Relaxed surfaces of Sr2MnZrO6 (Fm-3m)

Miller indices refer to the conventional cell with roughly a = 7.9 Å. A slab's termination, or an adsorbate's site, needn't be the most stable one. Unless it was free, the lattice is the bulk crystal's, which may come from another functional.

A (211) slab (6 Mn, 36 O, 12 Sr and 6 Zr atoms), relaxed in r2SCAN+U with the first 24 atoms held:
60
Lattice="5.5993 0 0 0 13.7156 0 0 0 25.1673" pbc="T T F"
O 1.46 8.049 9.682
O 4.14 8.049 9.682
O 1.34 1.094 9.751
O 4.259 1.094 9.751
Mn 0 0 10.524
Sr 0 3.429 10.524
Zr 0 6.858 10.524
O 2.8 10.238 10.455
Sr 0 10.287 10.524
O 2.8 3.478 10.593
O 1.34 12.621 11.298
O 4.259 12.621 11.298
O 1.46 5.666 11.367
O 4.14 5.666 11.367
O 0 1.094 12.072
Sr 2.8 1.143 12.141
Mn 2.8 4.572 12.141
Sr 2.8 8.001 12.141
Zr 2.8 11.43 12.141
O 0 8.049 12.21
O 1.46 3.478 12.914
O 4.14 3.478 12.914
O 1.34 10.238 12.983
O 4.259 10.238 12.983
O 5.593 12.678 6.033
O 5.595 5.678 6.19
Sr 0.014 0.988 7.248
Zr 5.598 11.339 7.336
O 2.781 0.773 7.414
Mn 0.006 4.519 7.376
Sr 5.593 7.876 7.362
O 2.8 7.771 7.482
O 1.342 3.448 7.94
O 4.298 3.406 7.931
O 1.464 10.144 7.947
O 4.134 10.145 7.947
Zr 2.805 2.179 8.74
O 5.589 5.708 8.783
Mn 2.799 9.032 8.763
O 0.001 12.571 8.906
Sr 2.799 5.738 8.952
Sr 2.8 12.575 9.031
Sr 0 5.712 13.634
Sr 0.001 12.55 13.713
O 2.799 5.716 13.759
Zr 5.595 2.393 13.924
Mn 0.001 9.256 13.903
O 2.809 12.579 13.883
O 1.456 1.123 14.726
O 4.099 1.167 14.731
O 1.337 8.145 14.718
O 4.266 8.142 14.718
O 5.598 10.517 15.184
Mn 2.794 0.053 15.289
O 0.018 3.799 15.251
Zr 2.801 6.948 15.328
Sr 2.807 10.411 15.303
Sr 2.786 3.584 15.417
O 2.805 12.609 16.475
O 2.803 5.61 16.632

A (211) slab with OH added as an adsorbate (1 H, 6 Mn, 37 O, 12 Sr and 6 Zr atoms, net moment 1 μB), relaxed in r2SCAN+U with the first 18 atoms held:
62
Lattice="5.5993 0 0 0 13.7156 0 0 0 25.1673" pbc="T T F"
O 5.593 12.678 6.034
O 5.595 5.678 6.191
Sr 0.014 0.988 7.249
Zr 5.598 11.339 7.337
O 2.781 0.773 7.415
Mn 0.006 4.519 7.377
Sr 5.593 7.876 7.363
O 2.8 7.771 7.483
O 1.342 3.448 7.941
O 4.298 3.406 7.932
O 1.464 10.144 7.948
O 4.134 10.145 7.948
Zr 2.805 2.179 8.741
O 5.589 5.708 8.784
Mn 2.799 9.032 8.764
O 0.001 12.571 8.907
Sr 2.799 5.738 8.953
Sr 2.8 12.575 9.032
O 1.469 8.014 9.731
O 4.184 8.086 9.717
O 4.209 1.055 9.812
O 1.265 1.175 9.754
O 2.772 10.298 10.359
Sr 0.006 3.314 10.548
O 2.846 3.484 10.538
Sr 5.584 10.233 10.532
Mn 0.007 0.03 10.556
Zr 5.589 6.861 10.582
O 1.43 12.708 11.246
O 4.345 12.531 11.311
O 1.365 5.518 11.379
O 4.041 5.716 11.356
O 5.574 1.068 12.076
Sr 2.815 1.161 12.05
Mn 2.796 4.488 12.094
Sr 2.764 8.052 12.055
Zr 2.79 11.39 12.084
O 0.08 7.934 12.286
O 4.224 3.48 12.832
O 1.218 10.309 12.842
O 1.568 3.283 12.889
O 4.113 10.059 12.95
Sr 5.57 5.681 13.632
Sr 5.595 12.541 13.648
O 2.739 5.652 13.767
O 2.827 12.568 13.837
Zr 0.008 2.369 13.88
Mn 0.015 9.233 13.87
O 4.114 0.978 14.521
O 1.305 0.806 14.607
O 1.519 8.343 14.638
O 4.466 7.969 14.747
O 5.499 10.51 15.118
O 0.087 3.732 15.235
Mn 2.772 0.182 15.264
Zr 2.835 6.982 15.257
Sr 2.904 10.476 15.267
Sr 2.697 3.658 15.676
O 2.859 12.689 16.383
O 2.747 1.47 16.664
O 2.753 5.773 16.681
H 2.762 0.955 17.474

A (211) slab with OH added as an adsorbate (1 H, 6 Mn, 37 O, 12 Sr and 6 Zr atoms, net moment 3 μB), relaxed in r2SCAN+U with the first 18 atoms held:
62
Lattice="5.5993 0 0 0 13.7156 0 0 0 25.1673" pbc="T T F"
O 5.593 12.678 6.034
O 5.595 5.678 6.191
Sr 0.014 0.988 7.249
Zr 5.598 11.339 7.337
O 2.781 0.773 7.415
Mn 0.006 4.519 7.377
Sr 5.593 7.876 7.363
O 2.8 7.771 7.483
O 1.342 3.448 7.941
O 4.298 3.406 7.932
O 1.464 10.144 7.948
O 4.134 10.145 7.948
Zr 2.805 2.179 8.741
O 5.589 5.708 8.784
Mn 2.799 9.032 8.764
O 0.001 12.571 8.907
Sr 2.799 5.738 8.953
Sr 2.8 12.575 9.032
O 1.474 8.008 9.73
O 4.19 8.093 9.719
O 4.212 1.055 9.808
O 1.266 1.176 9.766
O 2.756 10.296 10.359
Sr 0.005 3.313 10.549
O 2.859 3.48 10.535
Sr 5.591 10.23 10.535
Mn 0.001 0.029 10.552
Zr 5.591 6.859 10.581
O 4.03 5.728 11.345
O 4.341 12.523 11.283
O 1.419 12.705 11.254
O 1.354 5.499 11.369
Sr 2.773 8.053 12.049
O 5.545 1.053 12.091
Sr 2.813 1.151 12.073
Mn 2.797 4.486 12.085
Zr 2.793 11.405 12.082
O 0.098 7.929 12.292
O 4.24 3.507 12.831
O 1.582 3.266 12.892
O 4.136 10.062 12.923
O 1.246 10.303 12.875
Sr 5.584 5.673 13.625
Sr 5.576 12.528 13.632
O 2.731 5.664 13.745
O 2.88 12.583 13.814
Zr 0.002 2.35 13.883
Mn 0.015 9.23 13.871
O 1.248 0.745 14.619
O 3.969 1.155 14.58
O 4.428 7.998 14.73
O 1.49 8.331 14.675
O 5.48 10.513 15.118
O 0.093 3.727 15.224
Sr 2.903 10.435 15.203
Mn 2.722 0.183 15.342
Zr 2.831 6.966 15.258
Sr 2.836 3.626 15.555
O 2.897 12.696 16.349
O 2.824 5.719 16.645
O 2.608 1.491 16.699
H 1.805 1.331 17.211

A (211) slab with OH added as an adsorbate (1 H, 6 Mn, 37 O, 12 Sr and 6 Zr atoms, net moment 3 μB), relaxed in r2SCAN+U with the first 18 atoms held:
62
Lattice="5.5993 0 0 0 13.7156 0 0 0 25.1673" pbc="T T F"
O 5.593 12.678 6.034
O 5.595 5.678 6.191
Sr 0.014 0.988 7.249
Zr 5.598 11.339 7.337
O 2.781 0.773 7.415
Mn 0.006 4.519 7.377
Sr 5.593 7.876 7.363
O 2.8 7.771 7.483
O 1.342 3.448 7.941
O 4.298 3.406 7.932
O 1.464 10.144 7.948
O 4.134 10.145 7.948
Zr 2.805 2.179 8.741
O 5.589 5.708 8.784
Mn 2.799 9.032 8.764
O 0.001 12.571 8.907
Sr 2.799 5.738 8.953
Sr 2.8 12.575 9.032
O 1.459 8.016 9.699
O 4.179 8.076 9.706
O 4.217 1.047 9.809
O 1.275 1.173 9.8
O 2.74 10.285 10.333
O 2.871 3.519 10.506
Sr 0.006 10.194 10.528
Mn 5.595 0.006 10.556
Sr 5.597 3.323 10.578
Zr 5.597 6.861 10.551
O 4.351 12.478 11.269
O 1.422 12.687 11.3
O 1.402 5.597 11.373
O 4.093 5.738 11.405
Sr 2.796 1.2 12.049
O 5.492 0.993 12.122
Mn 2.792 4.507 12.117
Zr 2.812 11.304 12.055
Sr 2.787 7.923 12.167
O 0.09 8.095 12.212
O 1.511 3.284 12.791
O 4.185 3.461 12.845
O 4.126 10.011 12.914
O 1.284 10.29 12.935
Sr 0.014 12.537 13.526
Sr 0.022 5.637 13.649
O 2.709 5.579 13.782
O 3.023 12.5 13.819
Zr 5.572 2.307 13.904
Mn 5.594 9.051 13.86
O 4.408 7.777 14.456
O 1.386 8.016 14.454
O 1.345 0.876 14.587
O 3.975 1.259 14.753
O 5.502 10.187 15.011
O 0.186 3.71 15.203
Mn 2.769 13.681 15.19
Sr 2.741 3.538 15.334
Sr 2.76 10.322 15.261
Zr 2.854 6.949 15.478
O 2.718 12.517 16.382
O 2.964 5.476 16.6
O 2.869 8.531 16.86
H 2.996 8.353 17.794

A (211) slab with OH added as an adsorbate (1 H, 6 Mn, 37 O, 12 Sr and 6 Zr atoms, net moment 1 μB), relaxed in r2SCAN+U with the first 18 atoms held:
62
Lattice="5.5993 0 0 0 13.7156 0 0 0 25.1673" pbc="T T F"
O 5.593 12.678 6.034
O 5.595 5.678 6.191
Sr 0.014 0.988 7.249
Zr 5.598 11.339 7.337
O 2.781 0.773 7.415
Mn 0.006 4.519 7.377
Sr 5.593 7.876 7.363
O 2.8 7.771 7.483
O 1.342 3.448 7.941
O 4.298 3.406 7.932
O 1.464 10.144 7.948
O 4.134 10.145 7.948
Zr 2.805 2.179 8.741
O 5.589 5.708 8.784
Mn 2.799 9.032 8.764
O 0.001 12.571 8.907
Sr 2.799 5.738 8.953
Sr 2.8 12.575 9.032
O 1.472 8.016 9.742
O 4.194 8.101 9.715
O 4.204 1.045 9.816
O 1.257 1.179 9.769
O 2.764 10.308 10.33
Sr 5.587 10.208 10.508
Mn 0 0.026 10.563
Sr 0.002 3.334 10.57
O 2.831 3.453 10.555
Zr 5.588 6.851 10.591
O 4.013 5.711 11.276
O 4.354 12.512 11.306
O 1.441 12.726 11.28
O 1.351 5.506 11.374
Zr 2.801 11.35 12.048
O 5.532 1.054 12.106
Sr 2.799 1.199 12.053
Mn 2.805 4.5 12.073
Sr 2.777 8.007 12.087
O 0.058 7.897 12.31
O 4.247 3.553 12.833
O 1.215 10.295 12.804
O 4.131 10.043 12.911
O 1.586 3.319 12.952
Sr 0.022 12.494 13.625
Sr 0.007 5.68 13.735
O 2.807 5.725 13.714
O 2.913 12.482 13.849
Zr 5.571 2.303 13.907
Mn 0.019 9.216 13.851
O 3.869 1.312 14.621
O 1.544 8.342 14.584
O 1.252 0.856 14.69
O 4.363 8.027 14.747
O 5.526 10.5 15.093
Mn 2.748 13.712 15.204
O 0.036 3.623 15.311
Sr 2.786 3.562 15.314
Zr 2.79 6.927 15.285
Sr 2.97 10.401 15.287
O 1.228 5.883 16.128
H 0.612 5.204 16.442
O 2.901 12.615 16.437
O 3.648 5.536 16.574

A (211) slab with OH added as an adsorbate (1 H, 6 Mn, 37 O, 12 Sr and 6 Zr atoms, net moment 1 μB), relaxed in r2SCAN+U with the first 18 atoms held:
62
Lattice="5.5993 0 0 0 13.7156 0 0 0 25.1673" pbc="T T F"
O 5.593 12.678 6.034
O 5.595 5.678 6.191
Sr 0.014 0.988 7.249
Zr 5.598 11.339 7.337
O 2.781 0.773 7.415
Mn 0.006 4.519 7.377
Sr 5.593 7.876 7.363
O 2.8 7.771 7.483
O 1.342 3.448 7.941
O 4.298 3.406 7.932
O 1.464 10.144 7.948
O 4.134 10.145 7.948
Zr 2.805 2.179 8.741
O 5.589 5.708 8.784
Mn 2.799 9.032 8.764
O 0.001 12.571 8.907
Sr 2.799 5.738 8.953
Sr 2.8 12.575 9.032
O 1.469 8.015 9.714
O 4.188 8.089 9.695
O 4.218 1.048 9.812
O 1.27 1.177 9.799
O 2.756 10.306 10.336
O 2.863 3.487 10.535
Sr 5.595 10.171 10.515
Mn 5.599 0.015 10.573
Sr 0.001 3.359 10.554
Zr 5.591 6.869 10.578
O 4.337 12.509 11.297
O 1.43 12.711 11.289
O 1.357 5.529 11.39
O 4.044 5.73 11.371
Sr 2.817 1.218 11.965
Zr 2.794 11.32 12.029
O 5.511 1.013 12.144
Mn 2.79 4.534 12.136
Sr 2.791 7.925 12.249
O 0.066 8.006 12.22
O 1.568 3.233 12.874
O 4.218 3.491 12.864
O 1.237 10.333 12.873
O 4.125 10.113 12.964
Sr 5.595 12.444 13.596
Sr 0 5.784 13.721
O 2.707 5.642 13.766
O 2.906 12.632 13.841
Zr 5.592 2.382 13.871
Mn 0.012 9.198 13.852
O 1.466 8.205 14.519
O 4.406 7.909 14.566
O 1.203 0.775 14.772
O 3.896 1.272 14.762
Mn 2.723 0.074 15.123
O 5.522 10.461 15.132
O 0.165 3.725 15.226
Sr 2.754 3.689 15.373
Sr 2.884 10.419 15.422
Zr 2.855 7.139 15.572
O 2.849 12.935 16.477
O 2.935 5.588 16.614
O 2.861 8.628 17.027
H 3.039 8.413 17.942

A (211) slab (6 Mn, 36 O, 12 Sr and 6 Zr atoms), relaxed in r2SCAN+U with the first 18 atoms held:
60
Lattice="5.5993 0 0 0 13.7156 0 0 0 25.1673" pbc="T T F"
O 5.593 12.678 6.034
O 5.595 5.678 6.191
Sr 0.014 0.988 7.249
Zr 5.598 11.339 7.337
O 2.781 0.773 7.415
Mn 0.006 4.519 7.377
Sr 5.593 7.876 7.363
O 2.8 7.771 7.483
O 1.342 3.448 7.941
O 4.298 3.406 7.932
O 1.464 10.144 7.948
O 4.134 10.145 7.948
Zr 2.805 2.179 8.741
O 5.589 5.708 8.784
Mn 2.799 9.032 8.764
O 0.001 12.571 8.907
Sr 2.799 5.738 8.953
Sr 2.8 12.575 9.032
O 1.473 8.015 9.727
O 4.19 8.104 9.716
O 4.206 1.042 9.82
O 1.264 1.18 9.789
O 2.75 10.297 10.348
O 2.861 3.484 10.519
Sr 0.003 10.216 10.528
Mn 0 0.021 10.573
Sr 0.001 3.322 10.561
Zr 5.589 6.862 10.575
O 1.35 5.509 11.344
O 4.021 5.745 11.331
O 4.361 12.493 11.3
O 1.44 12.714 11.289
O 5.509 1.028 12.129
Sr 2.8 1.201 12.061
Mn 2.786 4.489 12.068
Sr 2.769 8.016 12.068
Zr 2.813 11.354 12.063
O 0.113 7.924 12.289
O 4.23 3.536 12.809
O 1.557 3.284 12.852
O 4.139 10.032 12.92
O 1.244 10.304 12.867
Sr 5.573 5.659 13.61
Sr 0.032 12.508 13.647
O 2.711 5.657 13.734
O 2.936 12.521 13.845
Zr 5.56 2.338 13.911
Mn 0.028 9.207 13.871
O 1.266 0.902 14.699
O 3.893 1.358 14.703
O 4.447 7.958 14.731
O 1.509 8.314 14.674
O 5.493 10.489 15.114
Mn 2.756 0.032 15.214
O 0.148 3.761 15.207
Zr 2.838 6.938 15.264
Sr 2.952 10.421 15.297
Sr 2.684 3.598 15.428
O 2.873 12.628 16.432
O 2.82 5.642 16.608
